Relaxed structures from a DFT study of N on O's site in amorphous In-Ga-Zn oxide (In:Ga:Zn = 3:1:1)

They can include metastable forms and reference structures, such as a clean host or a free molecule. Learned potentials proposed many of the starting structures, and made any amorphous part.

A periodic cell (Ga14In42NO97Zn14, charge +1), relaxed in r2SCAN:
168
Lattice="12.9995 0 0 0 12.9995 0 0 0 12.9995" pbc="T T T"
O 2.531 2.51 0.115
O 4.978 5.457 0.089
O 12.613 2.424 0.206
In 1.7 11.342 0.366
In 0.993 4.066 0.52
In 9.178 4.563 0.629
O 8.094 6.707 0.584
O 9.047 12.483 0.582
O 8.661 9.492 0.685
Zn 3.927 1.225 0.811
O 9.872 2.587 0.778
In 5.891 3.749 0.752
In 12.768 8.866 0.801
O 3.586 10.416 1.011
O 11.386 10.771 1.05
Ga 5.262 11.237 1.109
Zn 6.971 8.603 1.25
O 0.353 6.95 1.416
Zn 4.936 6.857 1.391
O 10.961 7.912 1.527
O 0.958 12.962 1.645
O 2.638 4.829 1.678
O 4.903 12.888 1.737
O 3.159 7.752 1.799
O 7.477 4.319 1.943
In 11.627 2.471 2.01
O 0.902 10.207 2.004
O 4.756 2.614 2.052
O 12.569 4.525 2.087
Ga 1.903 6.423 2.229
O 6.419 10.311 2.173
Ga 9.137 0.097 2.287
Ga 11.673 6.237 2.29
O 9.978 5.37 2.38
In 10.002 9.713 2.373
O 10.916 0.525 2.629
In 12.326 11.879 2.6
O 6.249 7.346 2.716
In 8.23 6.483 2.846
O 7.788 1.178 2.881
In 2.752 9.661 2.964
O 1.294 2.516 3.114
In 3.238 3.441 3.244
In 5.614 0.961 3.383
O 9.041 11.493 3.388
In 1.789 0.478 3.561
In 7.94 3.205 3.579
O 9 8.339 3.603
O 1.526 5.856 3.917
O 11.528 10.288 3.924
O 11.524 2.992 3.998
In 7.16 10.894 4.039
O 11.708 6.821 4.058
O 2.53 11.532 4.087
O 3.585 1.317 4.232
In 0.36 4.052 4.268
Zn 5.867 8.25 4.374
O 1.494 8.847 4.497
O 4.264 9.427 4.458
O 0.1 12.633 4.55
N 6.14 2.668 4.598
O 7.684 5.307 4.555
O 5.785 12.291 4.644
O 5.046 3.658 4.74
Zn 10.316 11.405 5.023
In 0.435 7.141 5.113
In 10.557 8.228 5.123
Ga 10.623 2.016 5.224
O 8.979 2.784 5.324
O 2.462 3.83 5.289
In 0.735 10.607 5.346
O 6.878 9.487 5.452
In 4.103 11.419 5.504
O 10.31 0.219 5.82
In 5.938 5.245 5.812
Zn 9.027 4.979 5.928
O 5.159 7.165 5.885
In 3.324 8.366 6.066
In 3.303 2.139 6.157
O 9.76 9.922 6.197
Ga 6.81 2.348 6.333
O 0.075 4.968 6.269
O 9.394 6.956 6.312
O 11.915 2.268 6.546
In 12.757 0.342 6.634
O 1.903 7.017 6.627
O 12.252 8.252 6.559
Zn 8.126 8.7 6.623
O 2.516 10.267 6.62
O 1.89 0.679 6.687
O 12.454 11.282 6.858
O 7.278 4.032 7.039
In 2.391 5.031 7.039
O 7.389 0.763 7.055
Ga 9.166 0.345 7.285
O 5.082 2.132 7.266
Ga 11.933 3.976 7.328
O 10.156 4.455 7.416
O 4.578 11.786 7.528
O 4.625 5.241 7.635
In 10.933 10.38 7.978
O 2.529 3.158 8.132
O 7.515 7.595 8.094
In 0.13 7.251 8.178
In 5.631 0.374 8.345
In 5.576 7.12 8.258
O 3.915 8.388 8.309
In 9.611 6.771 8.383
O 9.428 11.881 8.36
O 9.574 1.592 8.634
In 3.21 10.462 8.582
In 8.622 3.476 8.68
Zn 4.956 3.641 8.707
O 12.783 0.665 8.779
In 1.973 1.082 8.75
O 1.657 5.872 8.913
O 9.793 8.878 8.866
O 12.483 3.696 9.066
O 11.532 6.486 9.266
O 1.147 8.729 9.292
O 1.994 11.99 9.393
Zn 11.476 1.89 9.509
O 6.644 2.878 9.513
O 8.825 5.282 9.629
Zn 2.621 7.491 9.574
O 4.014 0.933 9.731
In 1.433 4.07 9.925
O 11.848 10.692 9.926
Zn 0.126 12.082 9.886
O 6.745 12.567 9.891
O 6.724 9.62 9.993
Ga 8.561 9.404 10.059
In 8.889 12.854 10.147
O 3.807 4.252 10.446
O 5.895 6.47 10.426
O 4.18 10.651 10.546
O 1.58 2.026 10.625
In 11.483 4.914 10.714
Zn -0.001 9.201 10.714
Ga 5.951 11.126 10.679
O 10.531 3.034 10.818
Zn 3.309 12.355 10.799
O 8.37 7.945 11.196
O 9.022 10.893 11.208
O 10.732 0.278 11.252
In 3.618 2.336 11.282
Ga 6.944 2.461 11.258
In 7.85 5.893 11.311
O 3.248 7.136 11.338
Zn 6.25 8.264 11.288
Ga 4.427 5.738 11.37
O 8.309 1.333 11.513
O 0.444 4.815 11.627
O 11.555 8.967 12.011
In 11.171 11.29 11.982
O 0.225 12.153 11.96
Ga 10.032 1.802 12.117
O 10.162 5.734 12.144
O 7.492 4.026 12.196
O 5.435 2.192 12.314
O 1.383 9.433 12.332
O 6.327 11.236 12.526
O 2.902 12.941 12.535
In 0.961 1.064 12.565
In 9.843 7.798 12.738
In 3.302 8.67 12.738
Ga 8.147 11.1 12.919
O 5.409 8.364 12.974

A periodic cell (Ga14In42NO97Zn14, charge +1), relaxed in HSE06:
168
Lattice="12.9995 0 0 0 12.9995 0 0 0 12.9995" pbc="T T T"
O 2.549 2.499 0.097
O 4.952 5.451 0.101
O 12.657 2.399 0.25
In 1.688 11.326 0.379
In 1.001 4.043 0.528
In 9.156 4.59 0.631
O 8.111 6.729 0.647
O 8.997 12.506 0.594
In 5.885 3.755 0.738
O 8.67 9.503 0.708
Zn 3.949 1.217 0.791
O 9.888 2.629 0.754
In 12.76 8.864 0.807
O 3.573 10.401 1.028
O 11.385 10.788 1.047
Ga 5.25 11.223 1.11
Zn 6.975 8.597 1.26
Zn 4.945 6.859 1.405
O 0.349 6.953 1.42
O 10.968 7.914 1.531
O 2.621 4.814 1.691
O 0.96 12.938 1.666
O 4.913 12.88 1.73
O 3.146 7.739 1.819
O 7.474 4.285 1.921
In 11.603 2.485 2
O 4.767 2.608 2.04
O 0.897 10.19 2.005
O 12.577 4.522 2.088
Ga 1.89 6.408 2.228
O 6.401 10.3 2.175
Ga 9.124 0.088 2.299
Ga 11.678 6.235 2.302
O 9.984 5.37 2.374
In 10.02 9.713 2.385
O 10.9 0.532 2.613
In 12.313 11.898 2.602
O 6.254 7.342 2.731
O 7.781 1.169 2.9
In 8.247 6.498 2.862
In 2.724 9.653 2.981
O 1.368 2.518 3.122
In 3.275 3.431 3.245
In 5.615 0.955 3.372
O 9.029 11.484 3.389
In 1.795 0.479 3.56
In 7.915 3.198 3.567
O 9.037 8.333 3.613
O 1.514 5.867 3.921
O 11.518 10.331 3.896
O 11.652 2.902 3.998
In 7.157 10.893 4.015
O 11.719 6.833 4.06
O 2.533 11.533 4.094
In 0.407 4.047 4.25
O 3.595 1.293 4.255
Zn 5.844 8.252 4.379
O 7.669 5.316 4.535
O 1.468 8.878 4.531
O 4.233 9.417 4.47
N 6.125 2.67 4.58
O 5.79 12.282 4.617
O 0.119 12.644 4.566
O 5.08 3.676 4.698
Zn 10.306 11.395 5.031
In 0.439 7.149 5.119
In 10.552 8.196 5.148
Ga 10.651 2.002 5.199
O 9.069 2.875 5.23
O 2.503 3.84 5.29
O 6.886 9.495 5.422
In 0.769 10.652 5.364
In 4.122 11.415 5.476
O 10.261 0.228 5.801
In 5.945 5.258 5.794
Zn 9.054 4.95 5.881
O 5.15 7.164 5.892
In 3.316 8.372 6.091
In 3.27 2.13 6.157
O 9.782 9.901 6.212
Ga 6.726 2.341 6.33
O 0.092 4.921 6.257
O 9.372 6.937 6.311
O 11.883 2.23 6.578
O 1.916 7.003 6.615
O 12.229 8.166 6.574
Zn 8.112 8.711 6.621
O 2.548 10.286 6.63
In 12.762 0.337 6.655
O 1.874 0.694 6.717
O 12.438 11.28 6.851
O 7.266 4.007 6.992
In 2.392 5.027 7.037
O 7.38 0.795 7.055
Ga 9.156 0.37 7.287
O 5.044 2.122 7.26
Ga 11.934 3.956 7.314
O 10.163 4.444 7.401
O 4.615 11.821 7.484
O 4.64 5.25 7.624
In 10.914 10.396 7.998
O 2.532 3.164 8.138
O 7.494 7.608 8.091
In 0.102 7.197 8.19
In 5.566 7.123 8.252
O 3.916 8.405 8.316
In 5.634 0.389 8.358
In 9.604 6.773 8.366
O 9.434 11.911 8.363
O 9.561 1.612 8.635
In 8.6 3.478 8.614
In 3.297 10.519 8.555
Zn 4.932 3.652 8.704
O 12.793 0.655 8.793
In 1.972 1.09 8.767
O 1.655 5.859 8.902
O 9.787 8.877 8.881
O 12.489 3.7 9.053
O 11.501 6.458 9.277
O 1.068 8.659 9.308
O 2.016 11.992 9.376
Zn 11.482 1.903 9.489
O 6.636 2.896 9.493
O 8.784 5.276 9.561
Zn 2.596 7.511 9.577
O 4.018 0.951 9.737
In 1.42 4.07 9.92
O 11.843 10.697 9.935
Zn 0.149 12.064 9.891
O 6.765 12.574 9.878
O 6.74 9.62 10.025
Ga 8.569 9.389 10.092
In 8.896 12.858 10.157
O 5.895 6.474 10.43
O 3.803 4.269 10.454
O 4.221 10.709 10.495
O 1.59 2.033 10.628
In 11.487 4.907 10.727
Zn 12.955 9.17 10.725
Ga 5.987 11.139 10.686
O 10.586 3.027 10.837
Zn 3.307 12.371 10.804
Ga 6.947 2.496 11.237
O 8.361 7.932 11.229
O 9.022 10.893 11.22
O 10.706 0.263 11.281
In 3.621 2.362 11.273
In 7.871 5.887 11.253
O 3.263 7.159 11.334
Zn 6.234 8.259 11.302
Ga 4.428 5.752 11.378
O 8.312 1.37 11.481
O 0.44 4.791 11.633
O 11.533 8.965 12.034
In 11.18 11.292 11.987
O 0.232 12.155 11.967
Ga 10.025 1.811 12.11
O 10.111 5.734 12.111
O 7.479 4.065 12.176
O 5.44 2.219 12.293
O 1.379 9.422 12.353
O 6.329 11.229 12.534
O 2.889 12.914 12.55
In 0.984 1.052 12.572
In 9.828 7.791 12.769
In 3.273 8.637 12.786
Ga 8.15 11.098 12.933
O 5.389 8.362 12.99

A periodic cell (Ga14In42NO97Zn14, net moment 1 μB), relaxed in r2SCAN:
168
Lattice="12.9995 0 0 0 12.9995 0 0 0 12.9995" pbc="T T T"
O 12.506 2.341 0.134
O 2.422 2.44 0.133
O 5.047 5.563 0.11
In 0.826 4.04 0.335
In 1.713 11.328 0.413
In 9.044 4.62 0.603
O 9.029 12.415 0.624
O 9.772 2.621 0.699
O 8.146 6.729 0.722
O 8.696 9.463 0.695
In 12.758 8.861 0.813
Zn 3.794 1.178 0.898
In 5.538 3.854 1.123
O 3.607 10.417 1.067
O 11.398 10.755 1.097
Ga 5.276 11.266 1.118
Zn 6.966 8.549 1.195
O 2.444 4.848 1.325
O 0.264 6.894 1.385
O 10.948 7.896 1.56
O 1.01 0.018 1.736
Zn 4.903 6.714 1.713
O 3.119 7.739 1.802
O 4.915 12.904 1.779
In 11.446 2.388 1.904
O 7.42 4.125 1.915
O 0.902 10.188 2.021
O 12.493 4.382 2.055
Ga 1.858 6.397 2.087
O 6.541 10.381 2.088
Ga 11.619 6.191 2.243
O 4.42 2.485 2.279
Ga 9.108 12.996 2.332
O 9.953 5.296 2.386
In 10.012 9.699 2.393
O 10.898 0.45 2.589
In 12.38 11.867 2.632
O 6.374 7.478 2.78
O 7.801 1.138 2.937
O 4.745 5.154 2.945
In 8.297 6.531 2.908
In 2.786 9.627 2.983
In 3.052 3.89 3.201
In 5.598 0.997 3.462
In 8.125 3.159 3.529
O 9.074 11.417 3.456
In 1.832 0.474 3.692
O 9.147 8.311 3.698
O 1.48 2.589 3.782
O 1.603 5.589 3.76
O 11.149 2.929 3.895
O 11.816 6.62 4.048
O 11.636 10.231 3.982
In 7.133 10.824 4.032
O 2.422 11.439 4.084
In 12.973 4.02 4.163
O 7.718 5.188 4.499
Zn 5.883 8.207 4.476
O 1.556 8.701 4.458
O 4.325 9.46 4.47
O 3.707 0.853 4.625
O 5.857 12.269 4.641
O 0.076 12.642 4.566
N 6.133 2.825 4.687
In 5.557 5.014 4.875
In 0.594 6.923 5.06
In 10.708 8.124 5.138
Zn 10.369 11.303 5.077
Ga 10.52 1.905 5.27
In 0.658 10.443 5.331
O 8.822 2.594 5.397
O 3.577 4.105 5.404
O 6.937 9.44 5.491
In 4.016 11.653 5.474
O 5.153 6.916 5.805
O 10.27 0.119 5.861
In 3.359 8.405 6.032
O 0.089 4.852 6.104
Zn 8.803 4.992 6.11
In 3.296 2.169 6.206
Ga 6.974 2.352 6.324
O 9.439 6.914 6.307
O 9.877 9.812 6.256
O 11.944 2.222 6.409
O 12.443 8.182 6.432
In 12.781 0.29 6.628
O 2.034 6.921 6.564
Zn 8.233 8.687 6.61
O 2.462 10.265 6.592
O 1.879 0.682 6.716
O 12.43 11.231 6.857
O 7.362 0.699 7.064
In 2.752 5.077 7.18
Ga 9.102 0.212 7.311
O 5.149 2.164 7.264
O 7.377 3.945 7.261
Ga 11.963 3.923 7.25
O 10.174 4.327 7.342
O 4.499 11.861 7.515
O 2.337 3.161 7.995
O 4.648 5.288 8.035
In 5.68 7.065 8.049
In 0.247 7.287 8.146
O 7.598 7.649 8.138
In 10.933 10.403 8.064
O 4.006 8.402 8.191
In 5.599 0.413 8.356
In 9.682 6.826 8.37
O 9.333 11.764 8.412
Zn 5.633 3.762 8.45
In 3.182 10.472 8.541
O 9.608 1.44 8.637
O 12.768 0.625 8.772
In 1.961 1.101 8.769
In 8.801 3.378 8.822
O 1.703 5.924 8.906
O 12.438 3.668 9.01
O 9.864 8.869 8.977
O 11.615 6.502 9.15
O 1.228 8.775 9.284
O 1.989 12.008 9.409
Zn 11.478 1.84 9.492
Zn 2.748 7.529 9.523
O 9.045 5.292 9.63
O 6.795 2.834 9.656
O 3.999 0.974 9.783
In 1.388 4.107 9.891
Zn 0.142 12.08 9.929
O 6.708 12.54 9.867
O 6.713 9.601 9.998
O 11.876 10.688 9.976
Ga 8.536 9.372 10.082
In 8.817 12.83 10.184
O 5.895 6.428 10.406
O 4.161 10.65 10.5
O 1.54 2.043 10.619
In 11.342 4.94 10.598
O 10.393 3.013 10.689
O 3.474 4.344 10.694
Zn 0.073 9.213 10.747
Ga 5.931 11.102 10.67
Zn 3.331 12.366 10.799
In 7.819 5.884 11.164
O 8.348 7.912 11.228
Zn 6.152 8.219 11.234
O 8.997 10.868 11.244
O 10.687 0.268 11.261
In 3.602 2.399 11.32
O 3.339 7.242 11.294
Ga 4.405 5.747 11.412
Ga 6.911 2.528 11.459
O 0.262 4.828 11.518
O 8.225 1.292 11.586
O 11.573 8.959 12.025
In 11.127 11.271 12.018
O 0.193 12.117 12.02
Ga 9.958 1.807 12.067
O 7.546 4.124 12.156
O 10.189 5.742 12.172
O 1.408 9.413 12.375
In 0.939 1.024 12.536
O 5.365 2.363 12.482
O 6.299 11.286 12.508
O 2.888 12.884 12.552
In 9.838 7.778 12.748
In 3.362 8.661 12.786
O 5.444 8.446 12.959
Ga 8.093 11.052 12.962

A periodic cell (Ga14In42NO97Zn14, net moment 1 μB), relaxed in HSE06:
168
Lattice="12.9995 0 0 0 12.9995 0 0 0 12.9995" pbc="T T T"
O 2.441 2.43 0.102
O 5.007 5.554 0.123
O 12.552 2.316 0.18
In 0.825 4.021 0.335
In 1.706 11.313 0.425
In 9.023 4.647 0.606
O 8.993 12.436 0.638
O 9.802 2.666 0.67
O 8.698 9.472 0.723
O 8.159 6.747 0.776
In 12.752 8.862 0.819
Zn 3.811 1.176 0.872
In 5.526 3.849 1.108
O 3.594 10.402 1.086
O 11.396 10.772 1.093
Ga 5.263 11.253 1.119
Zn 6.959 8.55 1.217
O 2.416 4.826 1.343
O 0.257 6.9 1.388
O 10.952 7.902 1.56
Zn 4.906 6.706 1.733
O 3.101 7.722 1.825
O 4.917 12.899 1.763
O 1.015 12.996 1.752
In 11.434 2.399 1.901
O 7.407 4.082 1.884
O 0.896 10.175 2.022
O 12.491 4.388 2.053
Ga 1.837 6.379 2.092
O 6.517 10.373 2.099
O 4.423 2.487 2.263
Ga 11.618 6.195 2.254
Ga 9.098 12.995 2.343
O 9.95 5.301 2.382
In 10.033 9.7 2.407
O 10.886 0.46 2.582
In 12.367 11.888 2.625
O 6.378 7.469 2.805
O 7.787 1.138 2.937
In 8.315 6.551 2.93
O 4.741 5.14 2.953
In 2.756 9.612 2.998
In 3.063 3.883 3.203
In 5.585 0.992 3.442
In 8.097 3.154 3.507
O 9.062 11.411 3.455
In 1.834 0.476 3.687
O 9.187 8.306 3.71
O 1.503 2.589 3.771
O 1.594 5.59 3.766
O 11.206 2.897 3.9
O 11.823 6.648 4.044
O 11.637 10.284 3.956
In 7.13 10.835 4.016
In -0.001 4.009 4.142
O 2.426 11.438 4.081
O 7.714 5.174 4.474
Zn 5.858 8.209 4.493
O 1.517 8.727 4.5
O 4.286 9.436 4.484
O 3.697 0.851 4.621
O 5.844 12.264 4.606
O 0.098 12.649 4.577
N 6.115 2.806 4.681
In 5.564 5.015 4.861
In 0.589 6.913 5.077
Zn 10.366 11.292 5.082
In 10.699 8.082 5.174
Ga 10.522 1.892 5.259
O 8.821 2.58 5.346
In 0.681 10.505 5.316
O 3.598 4.095 5.411
In 4.024 11.661 5.447
O 6.948 9.451 5.46
O 5.162 6.897 5.813
O 10.242 0.113 5.852
In 3.315 8.421 6.048
O 0.059 4.825 6.073
Zn 8.803 4.98 6.098
In 3.312 2.166 6.207
Ga 6.989 2.335 6.301
O 9.417 6.895 6.328
O 9.903 9.793 6.269
O 11.923 2.18 6.429
O 2.056 6.89 6.542
O 12.406 8.079 6.469
In 12.802 0.286 6.642
Zn 8.222 8.718 6.618
O 2.478 10.301 6.598
O 1.884 0.707 6.731
O 12.426 11.23 6.847
O 7.374 0.699 7.064
O 7.385 3.922 7.231
Ga 11.96 3.896 7.229
In 2.793 5.077 7.191
Ga 9.11 0.212 7.319
O 5.161 2.155 7.254
O 10.172 4.274 7.312
O 4.542 11.896 7.47
O 2.361 3.169 7.992
In 5.664 7.087 8.024
O 4.665 5.305 8.062
O 7.572 7.67 8.131
In 10.935 10.409 8.076
In 0.207 7.226 8.173
O 3.993 8.425 8.183
In 5.618 0.426 8.359
Zn 5.66 3.764 8.413
In 9.659 6.853 8.38
O 9.352 11.774 8.424
In 3.268 10.537 8.507
O 9.607 1.437 8.646
O 12.785 0.617 8.776
In 1.968 1.113 8.772
In 8.807 3.372 8.791
O 1.7 5.91 8.892
O 12.448 3.67 8.99
O 9.851 8.882 8.984
O 11.569 6.478 9.175
O 1.146 8.704 9.301
O 2.014 12.015 9.386
Zn 11.491 1.849 9.47
Zn 2.715 7.555 9.529
O 6.819 2.864 9.648
O 9.013 5.288 9.573
O 4.009 0.993 9.781
In 1.381 4.107 9.884
Zn 0.169 12.063 9.922
O 6.733 12.551 9.855
O 6.735 9.608 10.038
O 11.878 10.693 9.982
Ga 8.551 9.377 10.125
In 8.833 12.837 10.194
O 5.9 6.434 10.431
O 4.203 10.708 10.445
O 1.549 2.047 10.61
In 11.337 4.933 10.61
O 10.412 3.019 10.681
O 3.451 4.367 10.709
Ga 5.965 11.122 10.677
Zn 0.039 9.187 10.765
Zn 3.331 12.386 10.797
In 7.832 5.881 11.114
O 8.353 7.903 11.248
O 10.676 0.267 11.283
In 3.608 2.427 11.298
O 3.359 7.273 11.289
Zn 6.145 8.219 11.255
O 9.008 10.877 11.265
Ga 6.925 2.559 11.447
Ga 4.403 5.763 11.416
O 0.25 4.796 11.52
O 8.229 1.315 11.57
O 11.556 8.963 12.048
In 11.143 11.279 12.02
O 0.204 12.119 12.021
Ga 9.953 1.823 12.055
O 7.551 4.156 12.142
O 10.142 5.751 12.143
O 1.409 9.403 12.396
In 0.962 1.015 12.53
O 5.369 2.389 12.451
O 6.305 11.279 12.517
O 2.876 12.856 12.559
In 9.823 7.776 12.775
In 3.344 8.632 12.829
O 5.426 8.445 12.98
Ga 8.098 11.054 12.981

A periodic cell (Ga14In42NO97Zn14, charge -1), relaxed in r2SCAN:
168
Lattice="12.9995 0 0 0 12.9995 0 0 0 12.9995" pbc="T T T"
O 12.512 2.335 0.133
O 2.423 2.437 0.142
O 5.075 5.559 0.104
In 0.834 4.039 0.339
In 1.721 11.331 0.413
In 9.119 4.569 0.62
O 8.131 6.657 0.581
O 9.05 12.387 0.617
O 9.793 2.57 0.707
O 8.685 9.436 0.671
In 12.761 8.874 0.795
Zn 3.823 1.195 0.906
In 5.632 3.855 1.111
O 3.617 10.421 1.061
O 11.398 10.744 1.088
Ga 5.274 11.3 1.131
Zn 6.943 8.569 1.151
O 2.455 4.87 1.311
O 0.274 6.918 1.375
O 10.955 7.913 1.534
O 0.996 0.011 1.727
Zn 4.887 6.691 1.718
O 3.131 7.745 1.781
O 4.88 12.907 1.84
In 11.473 2.364 1.912
O 7.481 4.196 1.964
O 12.502 4.402 2.037
O 0.908 10.185 2.009
Ga 1.861 6.411 2.078
O 6.546 10.395 2.07
O 4.461 2.515 2.245
Ga 11.63 6.211 2.222
Ga 9.098 12.989 2.323
O 9.974 5.339 2.378
In 9.999 9.685 2.381
O 10.892 0.427 2.575
In 12.371 11.862 2.628
O 6.385 7.491 2.712
O 7.794 1.102 2.939
In 8.262 6.475 2.876
O 4.765 5.163 2.958
In 2.79 9.624 2.974
In 3.089 3.893 3.166
O 9.059 11.394 3.443
In 5.573 1.029 3.538
In 7.948 3.128 3.633
In 1.818 0.473 3.678
O 1.512 2.596 3.711
O 9.148 8.27 3.66
O 1.613 5.614 3.754
O 11.32 2.864 3.904
O 11.828 6.645 4.031
O 11.644 10.252 3.976
In 7.111 10.809 4.033
In 0.04 4.044 4.143
O 2.388 11.419 4.083
O 1.556 8.7 4.448
O 4.334 9.433 4.444
O 7.684 5.286 4.549
Zn 5.889 8.147 4.451
O 3.664 0.808 4.637
O 0.064 12.675 4.565
N 6.116 2.803 4.691
O 5.835 12.242 4.661
In 5.544 4.923 4.904
In 0.587 6.939 5.064
In 10.684 8.107 5.133
Zn 10.35 11.321 5.053
Ga 10.554 1.932 5.264
In 0.65 10.443 5.32
O 8.93 2.72 5.435
O 3.489 4.117 5.407
O 6.949 9.384 5.46
In 3.987 11.652 5.478
O 10.265 0.141 5.839
O 5.12 6.888 5.785
In 3.364 8.393 6.015
O 0.083 4.86 6.109
Zn 8.807 4.963 6.104
In 3.331 2.174 6.191
O 9.869 9.824 6.221
Ga 6.904 2.381 6.324
O 9.452 6.918 6.343
O 12.43 8.197 6.434
O 11.909 2.235 6.491
In 12.787 0.307 6.63
O 2.015 6.94 6.576
Zn 8.241 8.654 6.607
O 2.47 10.258 6.582
O 1.882 0.702 6.72
O 12.446 11.244 6.857
O 7.356 0.732 7.058
In 2.703 5.073 7.169
Ga 9.104 0.269 7.293
O 5.118 2.163 7.332
O 7.355 3.952 7.296
Ga 11.942 3.956 7.268
O 10.167 4.433 7.447
O 4.491 11.852 7.524
O 2.328 3.162 8.02
O 4.606 5.276 8.039
In 5.668 7.027 7.993
In 10.925 10.408 8.03
O 7.572 7.625 8.132
In 0.22 7.298 8.155
O 4.011 8.392 8.187
In 5.6 0.401 8.359
In 9.64 6.78 8.421
O 9.35 11.804 8.379
Zn 5.605 3.764 8.492
In 3.175 10.454 8.541
O 9.594 1.479 8.643
O 12.773 0.634 8.775
In 1.975 1.099 8.77
In 8.772 3.42 8.871
O 1.678 5.926 8.907
O 9.833 8.877 8.914
O 12.44 3.691 9.023
O 11.598 6.534 9.2
O 1.243 8.782 9.271
O 1.986 11.995 9.408
Zn 11.479 1.866 9.463
Zn 2.75 7.51 9.504
O 6.779 2.838 9.689
O 4.001 0.951 9.803
O 8.993 5.308 9.769
In 1.403 4.094 9.887
Zn 0.131 12.086 9.919
O 6.717 12.544 9.868
O 6.731 9.629 9.98
O 11.87 10.688 9.952
Ga 8.553 9.379 10.072
In 8.833 12.832 10.162
O 5.882 6.409 10.418
O 4.168 10.635 10.505
O 1.547 2.026 10.626
In 11.364 4.943 10.626
O 10.412 3.012 10.706
O 3.486 4.326 10.699
Zn 0.084 9.231 10.729
Ga 5.934 11.113 10.677
Zn 3.321 12.347 10.802
Zn 6.121 8.228 11.141
O 10.703 0.254 11.247
O 8.399 7.907 11.183
O 9.001 10.872 11.233
In 3.607 2.382 11.332
In 7.744 5.904 11.333
O 3.317 7.23 11.291
Ga 4.389 5.743 11.421
Ga 6.92 2.492 11.476
O 0.301 4.821 11.517
O 8.247 1.271 11.585
O 11.585 8.968 12.002
In 11.128 11.266 12.012
O 0.2 12.112 12.012
Ga 9.985 1.788 12.063
O 7.547 4.064 12.229
O 10.349 5.714 12.283
O 1.421 9.425 12.359
In 0.946 1.021 12.534
O 5.37 2.33 12.494
O 6.298 11.319 12.512
O 2.901 12.885 12.557
In 9.864 7.754 12.717
In 3.376 8.675 12.764
O 5.456 8.469 12.884
Ga 8.092 11.042 12.954
